Relaxed structures from a DFT study of O at the asymmetric 52.2° grain boundary (3 -4 0)/(2 -11 10) (Σ75) in fcc Ir

They can include metastable forms and reference structures, such as a clean host or a free molecule. Learned potentials proposed many of the starting structures, and made any amorphous part.

A form of the boundary (Ir243O12), relaxed in r2SCAN:
255
Lattice="9.8028 0 -0.004 2.2622 11.3109 0.0016 2.5508 4.0118 32.7661" pbc="T T T"
Ir 8.49 0.265 0.202
Ir 9.24 4.032 0.182
Ir 9.99 7.805 0.216
Ir 5.846 0.798 0.565
Ir 6.588 4.556 0.553
Ir 7.366 8.332 0.589
Ir 3.201 1.318 0.953
Ir 3.96 5.103 0.966
Ir 4.701 8.853 0.955
Ir 0.571 1.854 1.32
Ir 1.313 5.619 1.344
Ir 2.064 9.377 1.365
Ir 7.729 2.376 1.73
Ir 8.478 6.132 1.705
Ir 9.243 9.928 1.745
Ir 5.087 2.901 2.085
Ir 5.848 6.68 2.118
Ir 6.593 10.442 2.083
Ir 2.456 3.46 2.468
Ir 3.207 7.212 2.523
Ir 3.936 10.96 2.468
Ir 9.626 3.972 2.87
Ir 10.368 7.725 2.929
Ir 11.111 11.513 2.897
Ir 6.96 4.498 3.222
Ir 6.23 0.708 3.301
Ir 7.728 8.256 3.272
Ir 3.586 1.234 3.631
Ir 5.068 8.781 3.643
Ir 4.328 5.034 3.694
Ir 0.963 1.819 3.993
Ir 1.728 5.536 4.058
Ir 2.411 9.288 4.103
Ir 8.116 2.278 4.405
Ir 8.88 6.074 4.441
Ir 9.546 9.779 4.431
Ir 5.422 2.801 4.692
Ir 6.93 10.336 4.724
Ir 6.205 6.642 4.797
Ir 4.29 10.899 5.103
Ir 2.845 3.374 5.158
Ir 3.63 7.132 5.206
Ir 10.01 3.89 5.56
Ir 11.664 11.538 5.57
Ir 10.755 7.532 5.728
Ir 7.377 4.306 5.806
Ir 8.037 8.147 5.925
O 9.9 10.865 6.086
Ir 3.966 0.933 6.351
Ir 5.426 8.86 6.396
Ir 4.958 5.102 6.499
Ir 1.461 1.698 6.625
Ir 2.883 9.308 6.822
Ir 5.929 2.518 7.117
Ir 8.965 5.935 7.062
Ir 8.605 2.394 7.176
Ir 2.759 6.552 7.535
O 8.144 9.271 7.563
O 5.642 10.673 7.566
O 7.926 11.911 7.61
Ir 3.053 3.748 7.702
Ir 6.506 7.024 7.973
Ir 9.44 10.65 7.965
O 11.019 9.441 8.205
Ir 6.957 4.466 8.336
O 10.658 12.122 8.326
Ir 10.335 7.55 8.532
Ir 10.754 4.97 8.682
Ir 4.003 10.938 8.788
Ir 4.291 8.282 8.928
Ir 1.211 2.361 8.981
Ir 4.634 5.527 9.146
Ir 5 2.895 9.455
Ir 8.011 8.768 9.505
Ir 7.618 11.571 9.609
Ir 8.482 6.109 9.693
Ir 8.796 3.423 9.876
Ir 11.891 9.452 10.108
Ir 11.515 12.093 10.084
Ir 2.433 6.675 10.203
Ir 2.777 3.959 10.401
Ir 3.126 1.293 10.487
Ir 5.76 9.937 10.585
Ir 6.157 7.236 10.672
Ir 6.562 4.545 10.924
Ir 6.913 1.863 11.028
Ir 9.555 10.497 11.064
Ir 9.936 7.826 11.221
Ir 10.335 5.109 11.384
Ir 10.684 2.419 11.591
Ir 3.536 11.036 11.637
Ir 3.907 8.345 11.719
Ir 4.269 5.668 11.875
Ir 4.662 2.963 12.076
Ir 7.66 8.893 12.203
Ir 7.29 11.582 12.16
Ir 8.043 6.212 12.405
Ir 8.419 3.516 12.557
Ir 11.067 12.137 12.685
Ir 11.431 9.448 12.764
Ir 11.802 6.763 12.906
Ir 2.394 4.073 13.079
Ir 5.044 12.684 13.204
Ir 5.424 9.989 13.307
Ir 5.789 7.319 13.41
Ir 6.163 4.633 13.586
Ir 6.536 1.931 13.718
Ir 9.179 10.544 13.804
Ir 9.56 7.87 13.935
Ir 9.936 5.187 14.072
Ir 10.307 2.487 14.235
Ir 3.155 11.098 14.327
Ir 3.53 8.413 14.437
Ir 3.907 5.741 14.584
Ir 4.285 3.053 14.743
Ir 6.925 11.658 14.868
Ir 7.303 8.964 14.977
Ir 7.68 6.293 15.097
Ir 8.057 3.602 15.226
Ir 10.7 12.21 15.359
Ir 11.077 9.521 15.478
Ir 11.449 6.842 15.618
Ir 2.017 4.156 15.748
Ir 4.668 12.766 15.857
Ir 5.043 10.073 15.979
Ir 5.415 7.388 16.124
Ir 5.789 4.712 16.28
Ir 6.17 2.01 16.383
Ir 8.813 10.619 16.486
Ir 9.188 7.942 16.642
Ir 9.56 5.257 16.787
Ir 9.935 2.564 16.909
Ir 12.585 11.174 17.018
Ir 3.154 8.488 17.148
Ir 3.526 5.809 17.288
Ir 3.902 3.12 17.407
Ir 6.546 11.728 17.54
Ir 6.922 9.037 17.669
Ir 7.299 6.366 17.79
Ir 7.677 3.672 17.898
Ir 10.317 12.277 18.023
Ir 10.696 9.589 18.182
Ir 11.073 6.917 18.329
Ir 11.448 4.232 18.439
Ir 4.295 12.843 18.531
Ir 4.667 10.143 18.694
Ir 5.043 7.46 18.831
Ir 5.423 4.786 18.962
Ir 8.067 13.399 19.048
Ir 8.44 10.697 19.18
Ir 8.814 8.011 19.357
Ir 9.178 5.341 19.459
Ir 9.558 2.646 19.562
Ir 12.209 11.257 19.688
Ir 2.801 8.567 19.86
Ir 3.172 5.882 20.003
Ir 3.536 3.193 20.081
Ir 6.183 11.814 20.209
Ir 6.559 9.118 20.361
Ir 7.312 3.748 20.606
Ir 6.943 6.437 20.563
Ir 9.941 12.367 20.691
Ir 10.334 9.662 20.891
Ir 10.696 6.985 21.047
Ir 11.067 4.294 21.13
Ir 3.919 12.911 21.175
Ir 4.267 10.221 21.382
Ir 4.667 7.504 21.545
Ir 5.048 4.833 21.702
Ir 7.69 13.467 21.738
Ir 8.04 10.785 21.842
Ir 8.446 8.094 22.094
Ir 8.842 5.393 22.182
Ir 11.476 14.037 22.28
Ir 11.825 11.371 22.365
Ir 12.17 8.655 22.563
Ir 3.088 3.237 22.683
Ir 2.711 5.878 22.659
Ir 5.807 11.907 22.89
Ir 6.121 9.221 23.073
Ir 6.985 3.759 23.157
Ir 6.592 6.562 23.261
Ir 9.602 12.435 23.311
Ir 9.969 9.803 23.62
Ir 10.311 7.048 23.838
Ir 13.392 12.969 23.785
Ir 10.6 4.392 23.978
Ir 3.849 10.36 24.084
Ir 4.267 7.78 24.235
O 3.945 3.208 24.44
Ir 7.646 10.864 24.43
O 3.583 5.889 24.561
Ir 5.163 4.68 24.802
Ir 8.096 8.306 24.794
Ir 11.549 11.582 25.064
O 6.676 3.419 25.156
O 8.96 4.657 25.2
O 6.458 6.059 25.203
Ir 11.844 8.778 25.231
Ir 8.674 12.812 25.65
Ir 5.997 12.936 25.59
Ir 5.637 9.395 25.704
Ir 11.72 6.022 25.944
Ir 13.141 13.632 26.141
Ir 9.645 10.228 26.267
Ir 9.176 6.47 26.37
Ir 10.636 14.397 26.416
O 4.702 4.465 26.68
Ir 6.565 7.183 26.841
Ir 3.847 7.798 27.038
Ir 7.225 11.024 26.96
Ir 2.938 3.792 27.196
Ir 4.592 11.44 27.206
Ir 10.973 8.198 27.561
Ir 11.758 11.956 27.609
Ir 10.313 4.431 27.664
Ir 7.673 4.994 28.042
Ir 8.398 8.688 27.969
Ir 9.18 12.529 28.074
Ir 5.057 5.551 28.336
Ir 5.722 9.256 28.325
Ir 6.486 13.052 28.361
Ir 12.191 6.042 28.664
Ir 12.874 9.794 28.709
Ir 13.639 13.511 28.773
Ir 9.535 6.549 29.123
Ir 10.274 10.296 29.072
Ir 11.016 14.097 29.136
Ir 6.875 7.074 29.494
Ir 7.643 10.832 29.544
Ir 8.372 14.622 29.465
Ir 4.234 7.605 29.837
Ir 3.492 3.818 29.869
Ir 4.976 11.358 29.896
Ir 11.395 8.118 30.243
Ir 10.667 4.37 30.298
Ir 12.146 11.87 30.298
Ir 8.755 8.65 30.648
Ir 8.009 4.888 30.683
Ir 9.516 12.429 30.681
Ir 5.36 5.403 31.021
Ir 6.874 12.954 31.036
Ir 6.124 9.198 31.061
Ir 12.538 5.953 31.401
Ir 13.289 9.711 31.422
Ir 14.031 13.476 31.446
Ir 9.901 6.477 31.811
Ir 10.642 10.227 31.8
Ir 11.402 14.012 31.813
Ir 7.236 6.998 32.177
Ir 8.014 10.774 32.213
Ir 8.757 14.532 32.201
Ir 4.612 7.525 32.55
Ir 5.363 11.298 32.585
Ir 6.113 15.066 32.564
